Relaxed structures from a DFT study of AlH(N(CH3)2) adsorbed on Al/Rh-terminated RhAl(110)

They can include metastable forms and reference structures, such as a clean host or a free molecule. Learned potentials proposed many of the starting structures, and made any amorphous part.

A slab (Al33C2H7NRh32), relaxed in rev-vdW-DF2 with the first 32 atoms held:
75
Lattice="10.3569 0 0 -3.4523 9.7646 0 0 0 25" pbc="T T F"
Rh 0.863 1.221 6
Al 3.452 1.221 6
Rh 6.042 1.221 6
Al 8.631 1.221 6
Al 0 3.662 6
Rh 2.589 3.662 6
Al 5.178 3.662 6
Rh 7.768 3.662 6
Rh -0.863 6.103 6
Al 1.726 6.103 6
Rh 4.315 6.103 6
Al 6.905 6.103 6
Al -1.726 8.544 6
Rh 0.863 8.544 6
Al 3.452 8.544 6
Rh 6.042 8.544 6
Al 0 0 8.114
Rh 2.589 0 8.114
Al 5.178 0 8.114
Rh 7.768 0 8.114
Rh -0.863 2.441 8.114
Al 1.726 2.441 8.114
Rh 4.315 2.441 8.114
Al 6.905 2.441 8.114
Al -1.726 4.882 8.114
Rh 0.863 4.882 8.114
Al 3.452 4.882 8.114
Rh 6.042 4.882 8.114
Rh -2.589 7.324 8.114
Al 0 7.324 8.114
Rh 2.589 7.324 8.114
Al 5.179 7.324 8.114
Rh 0.828 1.246 10.213
Al 3.451 1.221 10.242
Rh 6.048 1.21 10.189
Rh 7.803 3.638 10.212
Rh 2.582 3.667 10.182
Al 5.176 3.665 10.242
Rh -0.856 6.098 10.182
Rh 4.312 6.106 10.186
Al 6.905 6.102 10.242
Al -1.722 8.543 10.243
Rh 0.867 8.541 10.186
Al 3.443 8.531 10.244
Rh 6.029 8.547 10.189
Al 8.626 1.213 10.26
Al 0.013 3.68 10.251
Al 1.73 6.109 10.259
Rh 2.606 0.003 12.243
Rh 4.295 2.447 12.243
Rh 6.039 4.899 12.242
Rh -2.577 7.306 12.244
Rh 7.786 0.026 12.316
Rh 0.866 4.886 12.263
Rh 2.605 7.346 12.268
Al 1.747 2.432 12.435
Rh -0.842 2.467 12.43
Al 6.83 2.469 12.377
Al 3.463 4.893 12.436
Al 8.615 4.898 12.434
Al 0.006 7.337 12.436
Al -3.4 9.703 12.379
Al 5.191 0.016 12.482
Al 5.189 7.341 12.482
H -0.654 2.785 14.039
Al 8.573 1.137 14.294
N 8.537 1.084 16.073
H 3.85 9.134 16.086
H -0.596 2.776 16.389
C 7.801 0.053 16.79
C 9.214 2.014 16.962
H 7.025 0.497 17.443
H 5.022 9.218 17.431
H -0.417 1.488 17.611
H 8.493 2.534 17.621

A slab (Al33C2H7NRh32), relaxed in rev-vdW-DF2 with the first 32 atoms held:
75
Lattice="10.3569 0 0 -3.4523 9.7646 0 0 0 25" pbc="T T F"
Rh 0.863 1.221 6
Al 3.452 1.221 6
Rh 6.042 1.221 6
Al 8.631 1.221 6
Al 0 3.662 6
Rh 2.589 3.662 6
Al 5.178 3.662 6
Rh 7.768 3.662 6
Rh -0.863 6.103 6
Al 1.726 6.103 6
Rh 4.315 6.103 6
Al 6.905 6.103 6
Al -1.726 8.544 6
Rh 0.863 8.544 6
Al 3.452 8.544 6
Rh 6.042 8.544 6
Al 0 0 8.114
Rh 2.589 0 8.114
Al 5.178 0 8.114
Rh 7.768 0 8.114
Rh -0.863 2.441 8.114
Al 1.726 2.441 8.114
Rh 4.315 2.441 8.114
Al 6.905 2.441 8.114
Al -1.726 4.882 8.114
Rh 0.863 4.882 8.114
Al 3.452 4.882 8.114
Rh 6.042 4.882 8.114
Rh -2.589 7.324 8.114
Al 0 7.324 8.114
Rh 2.589 7.324 8.114
Al 5.179 7.324 8.114
Rh 0.867 1.218 10.186
Al 3.443 1.208 10.244
Rh 6.029 1.224 10.189
Al 8.635 1.219 10.243
Al -0.001 3.662 10.242
Rh 2.596 3.651 10.189
Rh 7.733 3.687 10.213
Rh -0.87 6.108 10.182
Al 1.723 6.106 10.243
Rh 4.35 6.079 10.213
Rh 0.859 8.547 10.186
Al 3.453 8.543 10.242
Rh 6.049 8.539 10.182
Al 5.173 3.655 10.26
Al 6.917 6.121 10.251
Al -1.722 8.55 10.259
Rh -0.846 2.444 12.243
Rh 0.843 4.888 12.244
Rh 2.587 7.34 12.242
Rh 4.327 9.747 12.244
Rh 2.605 0.022 12.268
Rh 4.334 2.467 12.315
Rh -2.586 7.328 12.263
Al 0.006 0.013 12.436
Al 6.957 2.379 12.378
Al -1.706 4.873 12.434
Al 3.377 4.911 12.378
Rh 6.061 4.91 12.43
Al 0.011 7.334 12.436
Al 5.163 7.339 12.434
Al 5.189 0.017 12.482
Al 1.739 2.457 12.482
H 6.27 5.209 14.04
Al 5.119 3.577 14.294
H 3.871 1.791 16.081
N 5.08 3.524 16.072
H 6.274 5.237 16.393
C 4.353 2.485 16.787
C 5.735 4.467 16.963
H 5.029 1.897 17.436
H 3.565 2.919 17.432
H 6.464 3.956 17.621
H 5.001 4.977 17.615
